Relaxed structures: Pm-3m TmAu(100) on P42/mnm MgSb2O6(001)

9 cells of TmAu(100) on 5 of MgSb2O6(001), with [001] along [120]; the film is strained by −1.2% and −1.2% in the plane and +1.5% along its normal. The learned potential PET-MAD placed the film on the substrate, for up to three pairs of terminations. DFT then relaxed up to 6 Å on each side of the interface, with the rest of the substrate held and the rest of the film rigid, and the same atoms of each slab alone.

The interface (36 Au, 20 Mg, 120 O, 40 Sb and 36 Tm atoms), relaxed in r2SCAN+rVV10:
252
Lattice="4.6503 9.3006 0 -9.3006 4.6503 0 0 0 46.08" pbc="T T F"
O -5.927 3.37 6.708
O -1.277 3.37 6.708
O -8.02 5.928 6.711
O -3.37 5.928 6.711
O 1.28 5.928 6.711
O -5.927 8.02 6.708
O -1.277 8.02 6.708
O 3.373 8.02 6.708
O -3.37 10.578 6.711
O 1.28 10.578 6.711
Sb 0 0 7.147
Sb -4.65 4.65 7.147
Sb 0 4.65 7.147
Sb -4.65 9.3 7.147
Sb 0 9.3 7.147
Mg -2.326 2.324 8.322
Mg -6.976 6.974 8.322
Mg -2.326 6.974 8.322
Mg 2.325 6.974 8.322
Mg -2.326 11.624 8.322
O -0.915 0.913 8.623
O -3.736 3.735 8.623
O 0.914 3.735 8.623
O -5.565 5.564 8.623
O -0.915 5.564 8.623
O -3.736 8.385 8.623
O 0.914 8.385 8.623
O -5.565 10.214 8.623
O -0.915 10.214 8.623
O -3.736 13.035 8.623
O -6.056 3.246 10.119
O -1.405 3.246 10.119
O -7.896 6.054 10.12
O -3.246 6.054 10.12
O 1.405 6.054 10.12
O -6.056 7.896 10.119
O -1.405 7.896 10.119
O 3.245 7.897 10.119
O -3.246 10.704 10.12
O 1.405 10.704 10.12
Sb -9.299 4.649 10.159
Sb -4.649 4.649 10.159
Sb 0.001 4.649 10.159
Sb -4.649 9.299 10.159
Sb 0.001 9.299 10.159
O -0.921 0.924 11.624
Sb -2.325 2.325 11.618
O -3.727 3.727 11.625
O 0.923 3.727 11.625
O -5.572 5.574 11.624
O -0.921 5.574 11.624
Sb -6.975 6.975 11.618
Sb -2.325 6.975 11.618
Sb 2.326 6.975 11.618
O -3.727 8.378 11.625
O 0.923 8.378 11.625
O -5.572 10.225 11.624
O -0.921 10.225 11.624
Sb -2.325 11.625 11.618
O -3.727 13.028 11.625
Mg 0 0 13.187
O -6.087 3.213 13.187
O -1.437 3.213 13.187
Mg -4.65 4.65 13.187
Mg 0 4.65 13.187
O -7.864 6.087 13.187
O -3.213 6.087 13.187
O 1.437 6.087 13.187
O -6.087 7.864 13.187
O -1.437 7.864 13.187
O 3.213 7.864 13.187
Mg -4.65 9.301 13.187
Mg 0 9.301 13.187
O -3.213 10.737 13.187
O 1.437 10.737 13.187
Sb -2.325 2.325 14.738
Sb -6.975 6.975 14.738
Sb -2.325 6.975 14.738
Sb 2.325 6.975 14.738
Sb -2.325 11.626 14.738
O -0.921 0.921 14.773
O -3.729 3.729 14.773
O 0.921 3.729 14.773
O -5.571 5.571 14.773
O -0.921 5.571 14.773
O -3.729 8.38 14.773
O 0.921 8.38 14.773
O -5.571 10.221 14.773
O -0.921 10.221 14.773
O -3.729 13.03 14.773
O -6.055 3.246 16.229
O -1.404 3.246 16.229
O -7.896 6.055 16.229
O -3.246 6.055 16.229
O 1.404 6.055 16.229
O -6.055 7.896 16.229
O -1.404 7.896 16.229
O 3.246 7.896 16.229
O -3.246 10.705 16.229
O 1.404 10.705 16.229
Sb 0 0 16.264
Sb -4.65 4.65 16.264
Sb 0 4.65 16.264
Sb -4.65 9.301 16.264
Sb 0 9.301 16.264
O -0.888 0.888 17.814
Mg -2.325 2.325 17.814
O -3.762 3.762 17.814
O 0.888 3.762 17.814
O -5.539 5.539 17.814
O -0.888 5.539 17.814
Mg -6.975 6.975 17.814
Mg -2.325 6.975 17.814
Mg 2.325 6.975 17.814
O -3.762 8.412 17.814
O 0.888 8.412 17.814
O -5.539 10.189 17.814
O -0.888 10.189 17.814
Mg -2.325 11.626 17.814
O -3.762 13.063 17.814
O -6.054 3.241 19.422
O -1.397 3.232 19.386
Sb 0.007 4.645 19.355
Sb -9.283 4.662 19.356
Sb -4.662 4.653 19.363
O -7.875 6.034 19.411
O 1.414 6.046 19.384
O -3.263 6.075 19.406
O -6.064 7.898 19.448
O -1.416 7.914 19.406
O 3.266 7.905 19.356
Sb -4.655 9.283 19.379
Sb -0.014 9.305 19.355
O -3.203 10.646 19.409
O 1.38 10.717 19.384
Sb -2.334 2.313 20.843
O 0.882 3.712 20.848
O -0.969 5.574 20.829
Sb 2.364 6.987 20.828
O 0.985 8.403 20.801
O -3.752 12.95 20.816
O -0.972 0.87 20.883
O -3.708 3.751 20.858
O -5.499 5.627 20.877
Sb -2.344 6.997 20.879
O -3.719 8.409 20.94
O -0.867 10.214 20.91
O -5.523 10.26 20.882
Sb -2.308 11.582 20.903
Sb -6.991 6.949 20.964
O 1.344 6.069 22.263
O -1.503 3.276 22.362
O -6.073 3.351 22.362
Mg -4.598 4.722 22.448
Mg -0.08 4.665 22.407
O -7.883 5.981 22.371
O -1.312 7.879 22.375
Mg -4.575 13.782 22.412
O 3.157 7.801 22.459
O -6.097 7.947 22.484
Mg 0.225 9.143 22.462
O -3.134 10.819 22.532
O 1.396 10.768 22.492
O -3.14 6.178 22.563
Mg -4.638 9.445 22.567
Sb -2.438 2.548 23.94
Sb 2.179 6.664 23.953
Sb -1.956 6.976 24.004
Sb -7.567 7.797 23.964
O -3.814 3.894 24.127
Sb -2.201 12.041 24.058
O -0.758 5.446 24.227
O 0.768 8.147 24.196
O -3.986 12.948 24.285
O -4.855 9.943 24.688
O -6.34 4.656 24.781
Tm -8.203 5.381 25.716
O -4.258 6.814 25.731
O 0.86 10.611 25.911
Tm -4.634 4.747 25.958
O 3.528 9.265 26.033
Tm -4.792 11.697 26.001
O 0.014 2.698 26.066
Tm -5.54 8.492 26.053
Tm 0.05 4.803 26.183
Tm 1.466 8.545 26.177
Tm -1.816 1.97 26.822
Tm -1.025 10.612 26.869
Tm -2.656 7.269 27.045
Au -7.079 3.542 27.865
Au 2.392 5.971 27.893
Au -2.256 4.603 28.138
Au -3.646 9.676 28.064
Au 1.41 3.033 28.375
Au -0.232 7.587 28.395
Au -5.167 6.072 28.608
Au 4.234 9.252 28.625
Au 1.071 10.42 28.922
Tm -4.481 3.628 29.92
Tm 0.262 5.188 29.97
Tm -5.789 8.546 29.957
Tm -7.46 5.367 30.146
Tm -4.242 11.545 30.075
Tm -1.257 2.231 30.209
Tm 1.954 8.14 30.157
Tm -1.367 9.739 30.158
Tm -2.837 6.694 30.268
Au 1.068 2.894 31.933
Au -2.033 4.444 31.933
Au -5.133 5.994 31.933
Au 2.618 5.994 31.933
Au -0.482 7.545 31.933
Au -3.583 9.095 31.933
Au 4.168 9.095 31.933
Au 1.068 10.645 31.933
Au -2.033 12.195 31.933
Tm -1.257 2.119 33.713
Tm -4.358 3.669 33.713
Tm -7.458 5.219 33.713
Tm 0.293 5.219 33.713
Tm -2.808 6.769 33.713
Tm -5.908 8.319 33.713
Tm 1.843 8.319 33.713
Tm -1.257 9.87 33.713
Tm -4.358 11.42 33.713
Au 1.069 2.898 35.544
Au -2.032 4.448 35.544
Au -5.132 5.998 35.544
Au 2.619 5.998 35.544
Au -0.482 7.548 35.544
Au -3.582 9.098 35.544
Au 4.169 9.098 35.544
Au 1.069 10.649 35.544
Au -2.032 12.199 35.544
Tm -1.261 2.117 37.403
Tm -4.361 3.667 37.403
Tm -7.461 5.217 37.403
Tm 0.289 5.217 37.403
Tm -2.811 6.767 37.403
Tm -5.911 8.318 37.403
Tm 1.839 8.318 37.403
Tm -1.261 9.868 37.403
Tm -4.361 11.418 37.403
Au 1.062 2.893 39.057
Au -2.038 4.444 39.057
Au -5.139 5.994 39.057
Au 2.612 5.994 39.057
Au -0.488 7.544 39.057
Au -3.589 9.094 39.057
Au 4.162 9.094 39.057
Au 1.062 10.644 39.057
Au -2.038 12.194 39.057

The strained slab of Pm-3m TmAu(100) alone (36 Au and 36 Tm atoms), relaxed in r2SCAN+rVV10:
72
Lattice="4.6503 9.3006 0 -9.3006 4.6503 0 0 0 25.6" pbc="T T F"
Tm -1.324 1.961 6.716
Tm -4.424 3.511 6.714
Tm -7.525 5.061 6.716
Tm 0.226 5.062 6.716
Tm -2.874 6.612 6.716
Tm -5.974 8.162 6.716
Tm 1.776 8.162 6.715
Tm -1.324 9.711 6.715
Tm -4.424 11.262 6.716
Au 1.001 2.737 8.257
Au -2.1 4.286 8.258
Au -5.199 5.836 8.258
Au 2.551 5.837 8.258
Au -0.548 7.388 8.26
Au -3.649 8.937 8.259
Au 4.101 8.937 8.26
Au 1.001 10.487 8.259
Au -2.098 12.037 8.258
Tm -1.324 1.961 10.195
Tm -4.424 3.511 10.195
Tm -7.524 5.06 10.195
Tm 0.226 5.061 10.195
Tm -2.874 6.611 10.195
Tm -5.975 8.161 10.195
Tm 1.775 8.161 10.195
Tm -1.325 9.712 10.195
Tm -4.425 11.261 10.195
Au 1 2.735 11.975
Au -2.1 4.285 11.975
Au -5.2 5.835 11.975
Au 2.55 5.835 11.975
Au -0.55 7.385 11.975
Au -3.65 8.935 11.975
Au 4.1 8.935 11.975
Au 1 10.486 11.975
Au -2.1 12.036 11.975
Tm -1.325 1.96 13.755
Tm -4.425 3.51 13.755
Tm -7.526 5.06 13.755
Tm 0.225 5.06 13.755
Tm -2.875 6.61 13.755
Tm -5.975 8.16 13.755
Tm 1.775 8.16 13.755
Tm -1.325 9.71 13.755
Tm -4.425 11.261 13.755
Au 1.001 2.739 15.586
Au -2.099 4.289 15.586
Au -5.2 5.839 15.586
Au 2.551 5.839 15.586
Au -0.549 7.389 15.586
Au -3.65 8.939 15.586
Au 4.101 8.939 15.586
Au 1.001 10.489 15.586
Au -2.099 12.04 15.586
Tm -1.329 1.958 17.445
Tm -4.429 3.508 17.445
Tm -7.529 5.058 17.445
Tm 0.221 5.058 17.445
Tm -2.879 6.608 17.445
Tm -5.979 8.158 17.445
Tm 1.771 8.158 17.445
Tm -1.329 9.709 17.445
Tm -4.429 11.259 17.445
Au 0.994 2.734 19.099
Au -2.106 4.284 19.099
Au -5.206 5.835 19.099
Au 2.544 5.835 19.099
Au -0.556 7.385 19.099
Au -3.656 8.935 19.099
Au 4.094 8.935 19.099
Au 0.994 10.485 19.099
Au -2.106 12.035 19.099
